Relaxed crystal structures

As2Se2S (Pnma), relaxed in r2SCAN+rVV10:
{"group": "Pnma", "cell": {"a": 11.476, "b": 3.646, "c": 11.222}, "sites": [["As", "4c", 0.0522, 0.25, 0.1676], ["As", "4c", 0.3653, 0.25, 0.958], ["Se", "4c", 0.0562, 0.25, 0.6275], ["Se", "4c", 0.2141, 0.25, 0.3081], ["S", "4c", 0.3721, 0.25, 0.5573]]}

Bi2Te2S (Pnma), relaxed in r2SCAN+rVV10:
{"group": "Pnma", "cell": {"a": 12.267, "b": 4.274, "c": 11.892}, "sites": [["Bi", "4c", 0.0125, 0.25, 0.1531], ["Bi", "4c", 0.3368, 0.25, 0.9604], ["Te", "4c", 0.0538, 0.25, 0.6393], ["Te", "4c", 0.2294, 0.25, 0.2928], ["S", "4c", 0.3897, 0.25, 0.5527]]}
